Relaxed structures: Fm-3m TiN(100) on Cc Cu2SiSe3(010)

9 cells of TiN(100) on 2 of Cu2SiSe3(010), with [01-3] along [001]; the film is strained by +4.9% and −0.6% in the plane and −0.6% along its normal. The learned potential PET-MAD placed the film on the substrate, for up to three pairs of terminations. DFT then relaxed up to 6 Å on each side of the interface, with the rest of the substrate held and the rest of the film rigid, and the same atoms of each slab alone.

The interface (32 Cu, 54 N, 48 Se, 16 Si and 54 Ti atoms), relaxed in r2SCAN+rVV10:
204
Lattice="2.1079 6.3166 0 -11.1983 6.3166 0 0 0 48" pbc="T T F"
Se -8.831 5.409 6.605
Se -2.178 5.409 6.605
Se 0.068 2.44 6.763
Se -4.477 8.757 6.763
Si -1.809 3.396 7.459
Si -6.354 9.713 7.459
Cu -10.635 6.58 7.609
Cu -3.982 6.58 7.609
Cu -7.942 6.154 8.704
Cu -1.288 6.154 8.704
Se -3.254 2.298 8.757
Se -7.799 8.614 8.757
Cu -10.094 9.391 8.849
Cu -3.441 9.391 8.849
Se -5.579 5.5 8.976
Se 1.075 5.5 8.976
Cu -2.29 3.161 10.764
Se -8.919 5.552 10.819
Se -2.266 5.552 10.819
Si -4.443 6.156 10.793
Cu -6.835 9.478 10.764
Si -8.988 12.473 10.793
Se 0.008 2.242 10.872
Se -4.537 8.559 10.872
Se -5.598 5.404 12.717
Se 1.055 5.404 12.717
Se -3.304 2.386 12.786
Cu -7.871 6.314 12.812
Cu -1.218 6.314 12.812
Se -7.849 8.702 12.786
Si -10.019 9.323 12.787
Si -3.366 9.323 12.787
Se 0.04 2.358 14.625
Se -4.506 8.675 14.625
Cu -11.144 6.299 14.66
Cu -4.49 6.3 14.66
Cu -2.218 3.141 14.776
Se -8.886 5.517 14.811
Se -2.233 5.517 14.811
Cu -6.763 9.458 14.776
Cu 1.054 3.156 16.624
Se -5.577 5.544 16.65
Se 1.077 5.544 16.65
Si -7.747 6.164 16.649
Si -1.094 6.164 16.649
Cu -3.491 9.473 16.624
Se -3.326 2.246 16.719
Se -7.871 8.563 16.719
Se 0.023 2.386 18.629
Si -2.147 3.006 18.63
Se -8.925 5.404 18.56
Se -2.272 5.404 18.56
Se -4.523 8.702 18.629
Si -6.693 9.323 18.63
Cu -4.545 6.314 18.655
Cu 2.108 6.314 18.655
Se -3.287 2.358 20.468
Cu -7.817 6.299 20.503
Cu -1.164 6.3 20.503
Se -7.832 8.675 20.468
Cu -5.544 3.141 20.619
Cu -10.09 9.458 20.619
Se -5.56 5.517 20.654
Se 1.094 5.517 20.654
Cu -2.272 3.156 22.467
Se -8.903 5.544 22.493
Se -2.25 5.544 22.493
Si -4.42 6.164 22.491
Cu -6.817 9.473 22.467
Si -8.965 12.481 22.491
Se 0.001 2.246 22.562
Se -4.544 8.563 22.562
Se -3.309 2.417 24.439
Se 1.051 5.363 24.396
Se -5.587 5.458 24.412
Se -7.825 8.627 24.441
Cu -7.882 6.256 24.521
Cu -1.188 6.345 24.462
Si -9.987 9.268 24.502
Si -3.375 9.368 24.493
Cu -2.095 3.404 26.206
Se 0.026 2.317 26.322
Cu -4.479 6.46 26.327
Se -8.957 5.311 26.382
Se -4.407 8.847 26.44
Cu -9.021 12.552 26.365
Se -2.224 5.727 26.486
Cu -6.835 9.266 26.549
Cu -4.851 3.614 27.963
Se -2.787 2.482 28.264
Se 0.912 5.394 28.281
Se -5.654 5.811 28.278
Se -8.119 8.271 28.303
Si -8.026 5.853 28.401
Si -1.172 6.49 28.404
Cu 0.881 2.914 28.715
N 0.415 2.577 30.737
Ti -8.389 8.85 30.845
Ti -1.869 2.597 30.881
N -1.873 4.655 30.902
Ti 0.501 4.691 30.867
Ti -1.957 6.734 30.928
Ti -10.768 6.805 30.94
Ti -6.143 6.758 30.938
N -4.044 6.786 30.915
N -6.259 8.901 30.916
N -8.521 11.004 30.889
Ti -6.365 11.059 30.888
N -4.062 2.568 30.982
N -6.244 4.659 30.992
Ti -4.08 4.653 30.967
N -8.5 6.811 30.978
N 0.373 6.813 30.972
Ti -4.104 8.915 31.023
N -1.766 2.575 32.943
Ti 0.439 2.597 32.935
N 0.421 4.681 32.924
N -10.717 6.799 32.929
N -8.528 8.898 32.943
Ti -3.955 2.563 33.015
Ti -6.278 4.697 33.022
N -4.032 4.67 32.971
Ti -1.799 4.673 32.976
Ti -8.482 6.803 32.978
N -6.264 6.794 32.966
Ti -4.054 6.77 33.024
N -1.848 6.774 32.982
Ti 0.353 6.786 32.969
Ti -6.339 8.904 33.003
N -4.102 8.893 32.988
Ti -8.548 10.983 32.966
N -6.353 11.012 32.967
Ti 0.426 4.672 35.048
Ti -10.717 6.799 35.043
N -3.989 2.571 35.113
Ti -1.77 2.581 35.061
N 0.454 2.577 35.071
N -6.242 4.683 35.114
Ti -4.014 4.679 35.072
N -1.799 4.676 35.093
N -8.495 6.794 35.099
Ti -6.267 6.788 35.063
N -4.056 6.786 35.113
Ti -1.84 6.777 35.074
N 0.377 6.786 35.093
Ti -8.512 8.894 35.064
N -6.313 8.899 35.104
Ti -4.111 8.893 35.08
N -8.567 11.001 35.089
Ti -6.362 11.01 35.075
Ti -3.986 2.577 37.191
N -1.764 2.576 37.165
Ti 0.449 2.577 37.191
Ti -6.24 4.683 37.191
N -4.018 4.682 37.165
Ti -1.805 4.683 37.191
N 0.417 4.682 37.165
N -10.708 6.787 37.165
Ti -8.495 6.788 37.191
N -6.273 6.787 37.165
Ti -4.059 6.789 37.191
N -1.837 6.788 37.165
Ti 0.376 6.789 37.191
N -8.527 8.893 37.165
Ti -6.314 8.894 37.191
N -4.092 8.893 37.165
Ti -8.568 11 37.191
N -6.346 10.999 37.165
N -3.982 2.575 39.28
Ti -1.765 2.575 39.259
N 0.454 2.575 39.28
N -6.236 4.68 39.28
Ti -4.019 4.681 39.259
N -1.801 4.68 39.28
Ti 0.416 4.681 39.259
Ti -10.709 6.786 39.259
N -8.49 6.786 39.28
Ti -6.273 6.786 39.259
N -4.055 6.786 39.28
Ti -1.838 6.786 39.259
N 0.381 6.786 39.28
Ti -8.528 8.892 39.259
N -6.309 8.892 39.28
Ti -4.092 8.892 39.259
N -8.564 10.997 39.28
Ti -6.346 10.997 39.259
Ti -3.981 2.574 41.241
Ti 0.455 2.575 41.241
Ti -6.235 4.68 41.241
Ti -1.8 4.68 41.241
Ti -8.489 6.786 41.241
Ti -4.054 6.786 41.241
Ti 0.382 6.786 41.241
Ti -6.308 8.891 41.241
Ti -8.562 10.997 41.241
N -1.762 2.576 41.404
N -4.016 4.682 41.404
N 0.419 4.682 41.404
N -10.706 6.787 41.404
N -6.27 6.787 41.404
N -1.835 6.787 41.404
N -8.525 8.893 41.404
N -4.089 8.893 41.404
N -6.343 10.998 41.404

The strained slab of Fm-3m TiN(100) alone (54 N and 54 Ti atoms), relaxed in r2SCAN+rVV10:
108
Lattice="2.1079 6.3166 0 -11.1983 6.3166 0 0 0 24" pbc="T T F"
N -3.97 2.579 6.727
N 0.465 2.579 6.727
N -6.224 4.685 6.727
N -1.789 4.685 6.727
N -8.479 6.79 6.727
N -4.043 6.79 6.727
N 0.393 6.79 6.727
N -6.297 8.896 6.727
N -8.552 11.002 6.727
Ti -1.751 2.579 6.886
Ti -4.006 4.685 6.886
Ti 0.428 4.685 6.887
Ti -10.696 6.79 6.887
Ti -6.261 6.79 6.886
Ti -1.825 6.791 6.886
Ti -8.516 8.896 6.886
Ti -4.08 8.896 6.886
Ti -6.334 11.001 6.886
N -1.752 2.579 8.846
N -4.007 4.685 8.846
N 0.429 4.685 8.846
N -10.696 6.79 8.846
N -6.26 6.79 8.846
N -1.826 6.791 8.846
N -8.516 8.896 8.846
N -4.08 8.896 8.846
N -6.334 11.002 8.846
Ti -3.967 2.58 8.877
Ti 0.466 2.58 8.878
Ti -6.226 4.685 8.877
Ti -1.788 4.685 8.878
Ti -8.475 6.791 8.877
Ti -4.042 6.791 8.877
Ti 0.388 6.79 8.878
Ti -6.3 8.896 8.877
Ti -8.55 11.002 8.878
Ti -1.754 2.579 10.932
Ti -4.006 4.685 10.932
Ti 0.428 4.685 10.932
Ti -10.696 6.791 10.932
Ti -6.263 6.79 10.932
Ti -1.824 6.79 10.932
Ti -8.514 8.896 10.932
Ti -4.079 8.896 10.932
Ti -6.334 11.001 10.932
N -3.97 2.58 10.978
N 0.466 2.579 10.978
N -6.224 4.685 10.978
N -1.789 4.685 10.978
N -8.479 6.79 10.978
N -4.043 6.791 10.978
N 0.393 6.79 10.978
N -6.297 8.896 10.978
N -8.552 11.002 10.978
N -1.75 2.579 13.038
N -4.004 4.685 13.038
N 0.431 4.685 13.038
N -10.694 6.79 13.038
N -6.258 6.79 13.038
N -1.823 6.79 13.038
N -8.513 8.896 13.038
N -4.077 8.896 13.038
N -6.332 11.002 13.038
Ti -3.972 2.58 13.063
Ti 0.464 2.58 13.063
Ti -6.226 4.686 13.063
Ti -1.791 4.686 13.063
Ti -8.48 6.791 13.063
Ti -4.045 6.791 13.063
Ti 0.391 6.791 13.063
Ti -6.299 8.897 13.063
Ti -8.553 11.002 13.063
Ti -1.75 2.578 15.132
Ti -4.005 4.684 15.132
Ti 0.431 4.684 15.132
Ti -10.694 6.789 15.132
Ti -6.259 6.789 15.132
Ti -1.823 6.789 15.132
Ti -8.513 8.895 15.132
Ti -4.078 8.895 15.132
Ti -6.332 11 15.132
N -3.967 2.578 15.152
N 0.468 2.578 15.152
N -6.222 4.683 15.152
N -1.786 4.683 15.152
N -8.476 6.789 15.152
N -4.04 6.789 15.152
N 0.395 6.789 15.152
N -6.295 8.894 15.152
N -8.549 11 15.152
Ti -3.966 2.577 17.113
Ti 0.469 2.577 17.113
Ti -6.221 4.683 17.113
Ti -1.785 4.683 17.113
Ti -8.475 6.788 17.113
Ti -4.039 6.788 17.113
Ti 0.396 6.789 17.113
Ti -6.294 8.894 17.113
Ti -8.548 11 17.113
N -1.747 2.579 17.276
N -4.002 4.685 17.276
N 0.434 4.685 17.276
N -10.691 6.79 17.276
N -6.256 6.79 17.276
N -1.821 6.79 17.276
N -8.51 8.896 17.276
N -4.075 8.896 17.276
N -6.329 11.001 17.276
